Relaxed structures from a DFT study of these cases:
- a 2-atom Al cluster on bare ZrN(100)
- a single Al adatom on bare ZrN(100)
- a 3-atom Al cluster on bare ZrN(100)
- a 4-atom Al cluster on bare ZrN(100)
- a 5-atom Al cluster on bare ZrN(100)
- a 6-atom Al cluster on bare ZrN(100)

They can include metastable forms and reference structures, such as a clean host or a free molecule. Learned potentials proposed many of the starting structures, and made any amorphous part.

A slab (Al3N52Zr52), relaxed in PBEsol with the first 52 atoms held:
107
Lattice="11.6696 0 0 0 11.6696 0 0 0 25.4" pbc="T T F"
N 0 0 2
Zr 2.244 0.449 2
N 4.488 0.898 2
Zr 6.732 1.346 2
N 8.977 1.795 2
Zr 11.221 2.244 2
N 1.795 2.693 2
Zr 4.04 3.142 2
N 6.284 3.591 2
Zr 8.528 4.04 2
N 10.772 4.488 2
Zr 1.346 4.937 2
N 3.591 5.386 2
Zr 5.835 5.835 2
N 8.079 6.284 2
Zr 10.323 6.732 2
N 0.898 7.181 2
Zr 3.142 7.63 2
N 5.386 8.079 2
Zr 7.63 8.528 2
N 9.874 8.977 2
Zr 0.449 9.425 2
N 2.693 9.874 2
Zr 4.937 10.323 2
N 7.181 10.772 2
Zr 9.425 11.221 2
Zr 0 0 4.289
N 2.244 0.449 4.289
Zr 4.488 0.898 4.289
N 6.732 1.346 4.289
Zr 8.977 1.795 4.289
N 11.221 2.244 4.289
Zr 1.795 2.693 4.289
N 4.04 3.142 4.289
Zr 6.284 3.591 4.289
N 8.528 4.04 4.289
Zr 10.772 4.488 4.289
N 1.346 4.937 4.289
Zr 3.591 5.386 4.289
N 5.835 5.835 4.289
Zr 8.079 6.284 4.289
N 10.323 6.732 4.289
Zr 0.898 7.181 4.289
N 3.142 7.63 4.289
Zr 5.386 8.079 4.289
N 7.63 8.528 4.289
Zr 9.874 8.977 4.289
N 0.449 9.425 4.289
Zr 2.693 9.874 4.289
N 4.937 10.323 4.289
Zr 7.181 10.772 4.289
N 9.425 11.221 4.289
Zr 11.229 2.245 6.544
Zr 8.532 4.04 6.548
Zr 3.143 7.639 6.538
Zr 7.626 8.517 6.547
Zr 0.446 9.414 6.548
Zr 9.424 11.213 6.548
Zr 2.251 0.459 6.553
N 4.486 0.905 6.627
Zr 6.722 1.351 6.551
N 8.98 1.792 6.58
N 1.795 2.698 6.605
Zr 4.038 3.146 6.588
N 6.285 3.592 6.606
N 10.776 4.485 6.623
Zr 1.352 4.939 6.596
N 3.591 5.393 6.565
Zr 5.832 5.833 6.597
N 8.078 6.277 6.625
Zr 10.32 6.724 6.551
N 0.896 7.179 6.619
N 5.386 8.085 6.618
N 9.869 8.966 6.583
N 2.692 9.879 6.582
Zr 4.939 10.331 6.555
N 7.181 10.77 6.582
N 0.002 11.666 6.576
Zr 8.998 1.771 8.725
Zr 9.868 8.977 8.731
Zr 2.687 9.881 8.732
Zr 7.189 10.778 8.732
Zr 11.66 11.644 8.723
Zr 4.495 0.869 8.818
N 11.214 2.197 8.836
Zr 1.751 2.621 8.819
N 4.033 3.188 8.754
Zr 6.359 3.541 8.818
N 8.561 4.009 8.849
Zr 10.753 4.468 8.817
N 1.36 4.925 8.756
Zr 3.568 5.506 8.783
N 5.829 5.823 8.757
Zr 8.101 6.28 8.82
N 10.302 6.737 8.849
Zr 0.878 7.219 8.811
N 3.126 7.688 8.803
Zr 5.384 8.132 8.811
N 7.642 8.541 8.835
N 2.23 0.433 8.853
N 6.755 1.331 8.852
N 0.44 9.421 8.886
N 4.939 10.336 8.902
N 9.425 11.205 8.877
Al 3.996 3.38 10.717
Al 1.425 4.888 10.727
Al 5.779 5.766 10.726

A slab (Al4N52Zr52), relaxed in r2SCAN+rVV10 with the first 52 atoms held:
108
Lattice="11.6696 0 0 0 11.6696 0 0 0 25.4" pbc="T T F"
N 0 0 2
Zr 2.244 0.449 2
N 4.488 0.898 2
Zr 6.732 1.346 2
N 8.977 1.795 2
Zr 11.221 2.244 2
N 1.795 2.693 2
Zr 4.04 3.142 2
N 6.284 3.591 2
Zr 8.528 4.04 2
N 10.772 4.488 2
Zr 1.346 4.937 2
N 3.591 5.386 2
Zr 5.835 5.835 2
N 8.079 6.284 2
Zr 10.323 6.732 2
N 0.898 7.181 2
Zr 3.142 7.63 2
N 5.386 8.079 2
Zr 7.63 8.528 2
N 9.874 8.977 2
Zr 0.449 9.425 2
N 2.693 9.874 2
Zr 4.937 10.323 2
N 7.181 10.772 2
Zr 9.425 11.221 2
Zr 0 0 4.289
N 2.244 0.449 4.289
Zr 4.488 0.898 4.289
N 6.732 1.346 4.289
Zr 8.977 1.795 4.289
N 11.221 2.244 4.289
Zr 1.795 2.693 4.289
N 4.04 3.142 4.289
Zr 6.284 3.591 4.289
N 8.528 4.04 4.289
Zr 10.772 4.488 4.289
N 1.346 4.937 4.289
Zr 3.591 5.386 4.289
N 5.835 5.835 4.289
Zr 8.079 6.284 4.289
N 10.323 6.732 4.289
Zr 0.898 7.181 4.289
N 3.142 7.63 4.289
Zr 5.386 8.079 4.289
N 7.63 8.528 4.289
Zr 9.874 8.977 4.289
N 0.449 9.425 4.289
Zr 2.693 9.874 4.289
N 4.937 10.323 4.289
Zr 7.181 10.772 4.289
N 9.425 11.221 4.289
N 0.006 0.002 6.611
Zr 2.257 0.455 6.568
N 4.491 0.895 6.649
Zr 6.733 1.334 6.586
N 8.979 1.798 6.649
Zr 11.227 2.249 6.577
Zr 4.027 3.142 6.586
N 6.284 3.591 6.569
Zr 8.54 4.04 6.586
Zr 1.34 4.932 6.577
N 3.588 5.383 6.65
Zr 5.835 5.847 6.586
N 8.076 6.286 6.65
Zr 10.31 6.726 6.568
N 0.891 7.179 6.611
Zr 3.148 7.617 6.568
Zr 7.625 8.534 6.577
N 9.872 8.983 6.611
Zr 0.449 9.425 6.564
N 2.695 9.868 6.611
Zr 4.942 10.317 6.577
Zr 9.419 11.233 6.568
N 1.798 2.694 6.663
N 10.77 4.487 6.663
N 5.387 8.077 6.663
N 7.18 10.774 6.663
N 6.734 1.366 8.769
N 4.059 3.14 8.769
Zr 6.284 3.591 8.795
N 8.508 4.041 8.77
N 5.833 5.815 8.77
Zr 0.875 7.192 8.774
Zr 9.885 8.999 8.774
Zr 2.682 9.852 8.774
Zr 0.022 11.659 8.774
N 2.239 0.415 8.881
Zr 4.447 0.825 8.884
Zr 9.05 1.754 8.883
N 11.253 2.226 8.899
Zr 1.78 2.687 8.888
Zr 10.788 4.495 8.888
N 1.315 4.955 8.899
Zr 3.518 5.427 8.884
Zr 8.12 6.357 8.884
N 10.328 6.766 8.881
N 3.108 7.635 8.881
Zr 5.38 8.095 8.888
N 7.648 8.56 8.899
N 0.449 9.425 8.917
N 4.919 10.291 8.899
Zr 7.188 10.756 8.888
N 9.459 11.216 8.881
Al 6.71 1.479 10.762
Al 4.172 3.164 10.762
Al 8.395 4.018 10.762
Al 5.856 5.702 10.762

A slab (Al4N52Zr52), relaxed in r2SCAN+rVV10 with the first 52 atoms held:
108
Lattice="11.6696 0 0 0 11.6696 0 0 0 25.4" pbc="T T F"
N 0 0 2
Zr 2.244 0.449 2
N 4.488 0.898 2
Zr 6.732 1.346 2
N 8.977 1.795 2
Zr 11.221 2.244 2
N 1.795 2.693 2
Zr 4.04 3.142 2
N 6.284 3.591 2
Zr 8.528 4.04 2
N 10.772 4.488 2
Zr 1.346 4.937 2
N 3.591 5.386 2
Zr 5.835 5.835 2
N 8.079 6.284 2
Zr 10.323 6.732 2
N 0.898 7.181 2
Zr 3.142 7.63 2
N 5.386 8.079 2
Zr 7.63 8.528 2
N 9.874 8.977 2
Zr 0.449 9.425 2
N 2.693 9.874 2
Zr 4.937 10.323 2
N 7.181 10.772 2
Zr 9.425 11.221 2
Zr 0 0 4.289
N 2.244 0.449 4.289
Zr 4.488 0.898 4.289
N 6.732 1.346 4.289
Zr 8.977 1.795 4.289
N 11.221 2.244 4.289
Zr 1.795 2.693 4.289
N 4.04 3.142 4.289
Zr 6.284 3.591 4.289
N 8.528 4.04 4.289
Zr 10.772 4.488 4.289
N 1.346 4.937 4.289
Zr 3.591 5.386 4.289
N 5.835 5.835 4.289
Zr 8.079 6.284 4.289
N 10.323 6.732 4.289
Zr 0.898 7.181 4.289
N 3.142 7.63 4.289
Zr 5.386 8.079 4.289
N 7.63 8.528 4.289
Zr 9.874 8.977 4.289
N 0.449 9.425 4.289
Zr 2.693 9.874 4.289
N 4.937 10.323 4.289
Zr 7.181 10.772 4.289
N 9.425 11.221 4.289
Zr 3.138 7.632 6.547
N 0.003 0.002 6.61
Zr 2.259 0.444 6.573
Zr 6.729 1.353 6.569
N 8.979 1.8 6.612
Zr 11.231 2.243 6.568
N 1.809 2.683 6.61
Zr 4.053 3.138 6.578
Zr 8.526 4.05 6.562
N 10.775 4.49 6.603
Zr 1.361 4.929 6.574
Zr 5.834 5.84 6.598
N 8.076 6.287 6.644
Zr 10.314 6.738 6.567
N 0.896 7.18 6.612
N 5.377 8.079 6.614
Zr 7.626 8.527 6.607
Zr 0.438 9.429 6.582
Zr 4.941 10.322 6.599
N 7.181 10.774 6.646
Zr 9.421 11.211 6.567
N 4.495 0.893 6.665
N 6.288 3.599 6.661
N 3.595 5.387 6.656
N 9.861 8.973 6.665
N 2.691 9.872 6.655
Zr 11.666 0.005 8.778
Zr 9.004 1.818 8.77
Zr 1.798 2.685 8.779
Zr 10.805 4.479 8.767
N 5.835 5.867 8.782
Zr 0.887 7.173 8.775
N 3.089 7.615 8.794
N 7.576 8.521 8.787
N 4.941 10.295 8.781
N 2.231 0.457 8.87
Zr 4.493 0.921 8.891
N 6.763 1.385 8.877
N 11.237 2.241 8.918
N 4.035 3.12 8.887
Zr 6.305 3.573 8.885
N 8.576 4.032 8.859
N 1.354 4.931 8.939
Zr 3.549 5.366 8.859
Zr 8.154 6.234 8.884
N 10.342 6.712 8.874
Zr 5.306 8.064 8.897
Zr 9.906 8.984 8.887
Zr 2.635 9.871 8.859
Zr 7.23 10.853 8.883
N 9.441 11.25 8.875
N 0.438 9.424 8.955
Al 5.94 5.868 10.791
Al 7.513 8.51 10.786
Al 5.042 10.333 10.789
Al 5.103 8.022 12.054

A slab (Al4N52Zr52), relaxed in RPBE with the first 52 atoms held:
108
Lattice="11.6696 0 0 0 11.6696 0 0 0 25.4" pbc="T T F"
N 0 0 2
Zr 2.244 0.449 2
N 4.488 0.898 2
Zr 6.732 1.346 2
N 8.977 1.795 2
Zr 11.221 2.244 2
N 1.795 2.693 2
Zr 4.04 3.142 2
N 6.284 3.591 2
Zr 8.528 4.04 2
N 10.772 4.488 2
Zr 1.346 4.937 2
N 3.591 5.386 2
Zr 5.835 5.835 2
N 8.079 6.284 2
Zr 10.323 6.732 2
N 0.898 7.181 2
Zr 3.142 7.63 2
N 5.386 8.079 2
Zr 7.63 8.528 2
N 9.874 8.977 2
Zr 0.449 9.425 2
N 2.693 9.874 2
Zr 4.937 10.323 2
N 7.181 10.772 2
Zr 9.425 11.221 2
Zr 0 0 4.289
N 2.244 0.449 4.289
Zr 4.488 0.898 4.289
N 6.732 1.346 4.289
Zr 8.977 1.795 4.289
N 11.221 2.244 4.289
Zr 1.795 2.693 4.289
N 4.04 3.142 4.289
Zr 6.284 3.591 4.289
N 8.528 4.04 4.289
Zr 10.772 4.488 4.289
N 1.346 4.937 4.289
Zr 3.591 5.386 4.289
N 5.835 5.835 4.289
Zr 8.079 6.284 4.289
N 10.323 6.732 4.289
Zr 0.898 7.181 4.289
N 3.142 7.63 4.289
Zr 5.386 8.079 4.289
N 7.63 8.528 4.289
Zr 9.874 8.977 4.289
N 0.449 9.425 4.289
Zr 2.693 9.874 4.289
N 4.937 10.323 4.289
Zr 7.181 10.772 4.289
N 9.425 11.221 4.289
N 0.005 0.002 6.635
Zr 2.254 0.454 6.608
Zr 6.732 1.335 6.63
Zr 11.227 2.248 6.617
Zr 4.028 3.142 6.63
N 6.284 3.591 6.595
Zr 8.539 4.039 6.63
Zr 1.341 4.933 6.617
Zr 5.835 5.846 6.63
Zr 10.313 6.728 6.608
N 0.892 7.18 6.635
Zr 3.146 7.62 6.608
Zr 7.626 8.534 6.617
N 9.873 8.982 6.635
Zr 0.449 9.425 6.601
N 2.695 9.869 6.635
Zr 4.941 10.317 6.617
Zr 9.421 11.231 6.608
N 4.49 0.896 6.673
N 8.978 1.797 6.673
N 1.799 2.694 6.686
N 10.769 4.488 6.686
N 3.589 5.384 6.673
N 8.077 6.285 6.673
N 5.386 8.076 6.686
N 7.181 10.775 6.686
N 6.733 1.361 8.846
N 4.054 3.141 8.845
Zr 6.284 3.591 8.844
N 8.513 4.04 8.845
N 5.834 5.82 8.845
Zr 0.877 7.192 8.825
Zr 9.885 8.998 8.825
Zr 2.682 9.853 8.825
Zr 0.021 11.659 8.825
Zr 4.446 0.826 8.933
Zr 9.049 1.753 8.933
Zr 1.777 2.687 8.935
Zr 10.79 4.495 8.935
Zr 3.519 5.428 8.933
Zr 8.121 6.356 8.933
Zr 5.38 8.097 8.935
Zr 7.188 10.754 8.935
N 2.239 0.417 8.963
N 11.25 2.226 8.985
N 1.317 4.955 8.985
N 10.329 6.764 8.963
N 3.11 7.636 8.963
N 7.648 8.557 8.985
N 0.449 9.425 8.992
N 4.919 10.294 8.985
N 9.457 11.215 8.963
Al 6.711 1.48 10.882
Al 4.172 3.163 10.881
Al 8.396 4.018 10.881
Al 5.857 5.702 10.881

A slab (Al4N52Zr52), relaxed in PBEsol with the first 52 atoms held:
108
Lattice="11.6696 0 0 0 11.6696 0 0 0 25.4" pbc="T T F"
N 0 0 2
Zr 2.244 0.449 2
N 4.488 0.898 2
Zr 6.732 1.346 2
N 8.977 1.795 2
Zr 11.221 2.244 2
N 1.795 2.693 2
Zr 4.04 3.142 2
N 6.284 3.591 2
Zr 8.528 4.04 2
N 10.772 4.488 2
Zr 1.346 4.937 2
N 3.591 5.386 2
Zr 5.835 5.835 2
N 8.079 6.284 2
Zr 10.323 6.732 2
N 0.898 7.181 2
Zr 3.142 7.63 2
N 5.386 8.079 2
Zr 7.63 8.528 2
N 9.874 8.977 2
Zr 0.449 9.425 2
N 2.693 9.874 2
Zr 4.937 10.323 2
N 7.181 10.772 2
Zr 9.425 11.221 2
Zr 0 0 4.289
N 2.244 0.449 4.289
Zr 4.488 0.898 4.289
N 6.732 1.346 4.289
Zr 8.977 1.795 4.289
N 11.221 2.244 4.289
Zr 1.795 2.693 4.289
N 4.04 3.142 4.289
Zr 6.284 3.591 4.289
N 8.528 4.04 4.289
Zr 10.772 4.488 4.289
N 1.346 4.937 4.289
Zr 3.591 5.386 4.289
N 5.835 5.835 4.289
Zr 8.079 6.284 4.289
N 10.323 6.732 4.289
Zr 0.898 7.181 4.289
N 3.142 7.63 4.289
Zr 5.386 8.079 4.289
N 7.63 8.528 4.289
Zr 9.874 8.977 4.289
N 0.449 9.425 4.289
Zr 2.693 9.874 4.289
N 4.937 10.323 4.289
Zr 7.181 10.772 4.289
N 9.425 11.221 4.289
Zr 2.255 0.455 6.548
N 6.284 3.591 6.531
Zr 10.313 6.727 6.548
Zr 3.148 7.62 6.548
Zr 0.449 9.425 6.541
Zr 9.419 11.231 6.548
N 0.005 0.001 6.58
N 4.489 0.896 6.61
Zr 6.732 1.336 6.57
N 8.979 1.797 6.61
Zr 11.225 2.249 6.557
N 1.797 2.694 6.623
Zr 4.029 3.142 6.57
Zr 8.538 4.039 6.57
N 10.771 4.487 6.623
Zr 1.342 4.933 6.557
N 3.589 5.385 6.61
Zr 5.835 5.845 6.571
N 8.078 6.286 6.61
N 0.892 7.18 6.58
N 5.387 8.078 6.623
Zr 7.626 8.532 6.557
N 9.873 8.982 6.58
N 2.694 9.869 6.58
Zr 4.942 10.319 6.557
N 7.18 10.773 6.623
Zr 6.284 3.591 8.727
Zr 0.878 7.19 8.727
Zr 9.883 8.997 8.727
Zr 2.685 9.854 8.728
Zr 0.02 11.661 8.727
N 2.237 0.416 8.849
Zr 4.447 0.826 8.817
N 6.733 1.364 8.751
Zr 9.048 1.754 8.817
Zr 1.775 2.687 8.819
N 4.057 3.141 8.751
N 8.51 4.04 8.751
Zr 10.792 4.494 8.819
Zr 3.519 5.427 8.817
N 5.834 5.817 8.751
Zr 8.12 6.356 8.817
N 10.33 6.765 8.849
N 3.109 7.637 8.849
Zr 5.38 8.099 8.819
Zr 7.187 10.752 8.819
N 9.458 11.214 8.849
N 11.25 2.226 8.867
N 1.317 4.955 8.867
N 7.648 8.557 8.867
N 0.449 9.425 8.868
N 4.92 10.294 8.867
Al 6.708 1.493 10.732
Al 4.186 3.167 10.732
Al 8.381 4.015 10.732
Al 5.86 5.688 10.732

A slab (Al4N52Zr52), relaxed in RPBE with the first 52 atoms held:
108
Lattice="11.6696 0 0 0 11.6696 0 0 0 25.4" pbc="T T F"
N 0 0 2
Zr 2.244 0.449 2
N 4.488 0.898 2
Zr 6.732 1.346 2
N 8.977 1.795 2
Zr 11.221 2.244 2
N 1.795 2.693 2
Zr 4.04 3.142 2
N 6.284 3.591 2
Zr 8.528 4.04 2
N 10.772 4.488 2
Zr 1.346 4.937 2
N 3.591 5.386 2
Zr 5.835 5.835 2
N 8.079 6.284 2
Zr 10.323 6.732 2
N 0.898 7.181 2
Zr 3.142 7.63 2
N 5.386 8.079 2
Zr 7.63 8.528 2
N 9.874 8.977 2
Zr 0.449 9.425 2
N 2.693 9.874 2
Zr 4.937 10.323 2
N 7.181 10.772 2
Zr 9.425 11.221 2
Zr 0 0 4.289
N 2.244 0.449 4.289
Zr 4.488 0.898 4.289
N 6.732 1.346 4.289
Zr 8.977 1.795 4.289
N 11.221 2.244 4.289
Zr 1.795 2.693 4.289
N 4.04 3.142 4.289
Zr 6.284 3.591 4.289
N 8.528 4.04 4.289
Zr 10.772 4.488 4.289
N 1.346 4.937 4.289
Zr 3.591 5.386 4.289
N 5.835 5.835 4.289
Zr 8.079 6.284 4.289
N 10.323 6.732 4.289
Zr 0.898 7.181 4.289
N 3.142 7.63 4.289
Zr 5.386 8.079 4.289
N 7.63 8.528 4.289
Zr 9.874 8.977 4.289
N 0.449 9.425 4.289
Zr 2.693 9.874 4.289
N 4.937 10.323 4.289
Zr 7.181 10.772 4.289
N 9.425 11.221 4.289
N 0.002 0.001 6.637
Zr 2.257 0.445 6.615
Zr 6.73 1.352 6.609
N 8.98 1.8 6.635
Zr 11.23 2.243 6.604
N 1.807 2.686 6.636
Zr 4.051 3.138 6.619
Zr 8.527 4.049 6.603
N 10.775 4.489 6.629
Zr 1.359 4.93 6.612
Zr 5.833 5.842 6.643
Zr 10.316 6.738 6.608
N 0.897 7.18 6.637
Zr 3.138 7.632 6.589
N 5.378 8.079 6.648
Zr 0.44 9.428 6.62
Zr 4.942 10.32 6.645
Zr 9.42 11.213 6.608
N 4.494 0.892 6.69
N 6.287 3.599 6.687
N 3.595 5.387 6.682
N 8.075 6.287 6.674
Zr 7.625 8.527 6.652
N 9.862 8.974 6.691
N 2.693 9.872 6.68
N 7.181 10.772 6.675
Zr 11.667 0.007 8.832
Zr 9.004 1.817 8.822
Zr 1.798 2.685 8.833
Zr 10.805 4.479 8.821
Zr 0.886 7.173 8.828
Zr 4.491 0.924 8.941
Zr 6.304 3.571 8.936
N 8.573 4.033 8.943
Zr 3.545 5.364 8.909
N 5.832 5.863 8.86
Zr 8.154 6.232 8.939
N 3.091 7.616 8.881
N 7.582 8.522 8.863
Zr 9.91 8.984 8.937
Zr 2.632 9.873 8.909
N 4.939 10.298 8.86
Zr 7.231 10.854 8.938
N 2.232 0.456 8.956
N 6.761 1.382 8.964
N 11.236 2.242 8.993
N 4.035 3.123 8.975
N 1.352 4.932 9.018
N 10.341 6.713 8.959
Zr 5.305 8.064 8.961
N 0.438 9.425 9.037
N 9.441 11.248 8.96
Al 5.948 5.86 10.908
Al 7.515 8.51 10.899
Al 5.045 10.343 10.906
Al 5.112 8.024 12.24

A slab (Al4N52Zr52), relaxed in PBEsol with the first 52 atoms held:
108
Lattice="11.6696 0 0 0 11.6696 0 0 0 25.4" pbc="T T F"
N 0 0 2
Zr 2.244 0.449 2
N 4.488 0.898 2
Zr 6.732 1.346 2
N 8.977 1.795 2
Zr 11.221 2.244 2
N 1.795 2.693 2
Zr 4.04 3.142 2
N 6.284 3.591 2
Zr 8.528 4.04 2
N 10.772 4.488 2
Zr 1.346 4.937 2
N 3.591 5.386 2
Zr 5.835 5.835 2
N 8.079 6.284 2
Zr 10.323 6.732 2
N 0.898 7.181 2
Zr 3.142 7.63 2
N 5.386 8.079 2
Zr 7.63 8.528 2
N 9.874 8.977 2
Zr 0.449 9.425 2
N 2.693 9.874 2
Zr 4.937 10.323 2
N 7.181 10.772 2
Zr 9.425 11.221 2
Zr 0 0 4.289
N 2.244 0.449 4.289
Zr 4.488 0.898 4.289
N 6.732 1.346 4.289
Zr 8.977 1.795 4.289
N 11.221 2.244 4.289
Zr 1.795 2.693 4.289
N 4.04 3.142 4.289
Zr 6.284 3.591 4.289
N 8.528 4.04 4.289
Zr 10.772 4.488 4.289
N 1.346 4.937 4.289
Zr 3.591 5.386 4.289
N 5.835 5.835 4.289
Zr 8.079 6.284 4.289
N 10.323 6.732 4.289
Zr 0.898 7.181 4.289
N 3.142 7.63 4.289
Zr 5.386 8.079 4.289
N 7.63 8.528 4.289
Zr 9.874 8.977 4.289
N 0.449 9.425 4.289
Zr 2.693 9.874 4.289
N 4.937 10.323 4.289
Zr 7.181 10.772 4.289
N 9.425 11.221 4.289
Zr 6.73 1.351 6.55
Zr 11.23 2.242 6.543
Zr 8.525 4.048 6.543
Zr 1.359 4.931 6.548
Zr 10.315 6.738 6.549
Zr 3.138 7.633 6.536
Zr 9.421 11.212 6.548
N 0.003 0.001 6.58
Zr 2.258 0.445 6.553
N 4.494 0.895 6.622
N 8.979 1.799 6.58
N 1.805 2.687 6.581
Zr 4.051 3.139 6.558
N 6.287 3.596 6.618
N 10.776 4.488 6.575
N 3.592 5.387 6.616
Zr 5.833 5.841 6.581
N 8.076 6.286 6.607
N 0.895 7.18 6.58
N 5.379 8.08 6.581
Zr 7.626 8.527 6.589
N 9.865 8.974 6.623
Zr 0.44 9.428 6.556
N 2.69 9.873 6.616
Zr 4.941 10.321 6.582
N 7.181 10.773 6.608
Zr 11.666 0.006 8.731
Zr 9 1.816 8.725
Zr 1.799 2.685 8.732
Zr 10.801 4.48 8.722
Zr 0.887 7.173 8.728
N 2.229 0.456 8.845
Zr 4.491 0.926 8.82
Zr 6.302 3.568 8.816
N 8.574 4.031 8.835
Zr 3.545 5.366 8.796
N 5.832 5.861 8.761
Zr 8.155 6.231 8.818
N 3.086 7.615 8.792
Zr 5.304 8.064 8.828
N 7.584 8.522 8.768
Zr 9.91 8.984 8.814
Zr 2.633 9.87 8.796
N 4.938 10.3 8.761
Zr 7.231 10.855 8.816
N 6.762 1.382 8.851
N 11.236 2.243 8.87
N 4.032 3.123 8.861
N 1.349 4.929 8.888
N 10.343 6.713 8.851
N 0.438 9.426 8.905
N 9.443 11.249 8.85
Al 5.949 5.87 10.746
Al 7.486 8.504 10.743
Al 5.053 10.334 10.744
Al 5.094 8.02 12.031

A slab (Al5N52Zr52), relaxed in r2SCAN+rVV10 with the first 52 atoms held:
109
Lattice="11.6696 0 0 0 11.6696 0 0 0 25.4" pbc="T T F"
N 0 0 2
Zr 2.244 0.449 2
N 4.488 0.898 2
Zr 6.732 1.346 2
N 8.977 1.795 2
Zr 11.221 2.244 2
N 1.795 2.693 2
Zr 4.04 3.142 2
N 6.284 3.591 2
Zr 8.528 4.04 2
N 10.772 4.488 2
Zr 1.346 4.937 2
N 3.591 5.386 2
Zr 5.835 5.835 2
N 8.079 6.284 2
Zr 10.323 6.732 2
N 0.898 7.181 2
Zr 3.142 7.63 2
N 5.386 8.079 2
Zr 7.63 8.528 2
N 9.874 8.977 2
Zr 0.449 9.425 2
N 2.693 9.874 2
Zr 4.937 10.323 2
N 7.181 10.772 2
Zr 9.425 11.221 2
Zr 0 0 4.289
N 2.244 0.449 4.289
Zr 4.488 0.898 4.289
N 6.732 1.346 4.289
Zr 8.977 1.795 4.289
N 11.221 2.244 4.289
Zr 1.795 2.693 4.289
N 4.04 3.142 4.289
Zr 6.284 3.591 4.289
N 8.528 4.04 4.289
Zr 10.772 4.488 4.289
N 1.346 4.937 4.289
Zr 3.591 5.386 4.289
N 5.835 5.835 4.289
Zr 8.079 6.284 4.289
N 10.323 6.732 4.289
Zr 0.898 7.181 4.289
N 3.142 7.63 4.289
Zr 5.386 8.079 4.289
N 7.63 8.528 4.289
Zr 9.874 8.977 4.289
N 0.449 9.425 4.289
Zr 2.693 9.874 4.289
N 4.937 10.323 4.289
Zr 7.181 10.772 4.289
N 9.425 11.221 4.289
Zr 2.223 0.447 6.579
N 4.489 0.902 6.583
Zr 6.754 1.348 6.594
Zr 11.214 2.239 6.631
N 1.79 2.699 6.633
Zr 4.042 3.156 6.58
Zr 8.534 4.021 6.569
Zr 1.353 4.934 6.553
Zr 5.835 5.841 6.571
N 8.081 6.28 6.619
Zr 10.324 6.715 6.564
N 0.9 7.176 6.617
Zr 3.148 7.635 6.575
Zr 7.62 8.533 6.564
N 9.874 8.971 6.615
Zr 0.458 9.43 6.566
Zr 4.927 10.318 6.594
N 7.18 10.77 6.649
Zr 9.424 11.228 6.568
N 11.662 11.668 6.648
N 8.978 1.789 6.679
N 6.291 3.593 6.653
N 10.776 4.48 6.663
N 3.594 5.394 6.667
N 5.383 8.083 6.663
N 2.689 9.877 6.666
N 2.23 0.47 8.768
Zr 4.466 0.902 8.813
N 6.696 1.338 8.774
N 11.231 2.23 8.782
N 4.061 3.144 8.763
N 8.532 4.065 8.85
N 1.347 4.977 8.82
Zr 8.088 6.299 8.776
Zr 0.893 7.171 8.775
Zr 9.881 8.944 8.769
N 4.932 10.341 8.773
N 9.43 11.164 8.849
Zr 1.786 2.794 8.904
Zr 6.324 3.647 8.886
Zr 10.763 4.507 8.888
Zr 3.604 5.417 8.885
N 5.863 5.871 8.894
N 10.324 6.717 8.932
N 3.125 7.612 8.897
Zr 5.391 8.072 8.886
N 7.658 8.515 8.877
N 0.424 9.377 8.88
Zr 2.645 9.826 8.918
Zr 7.239 10.729 8.879
Zr 11.635 11.608 8.905
Zr 8.972 1.776 9.002
Al 2.251 0.555 10.751
Al 6.574 1.309 10.77
Al 11.303 2.214 10.774
Al 4.082 3.035 10.772
Al 4.919 10.452 10.77
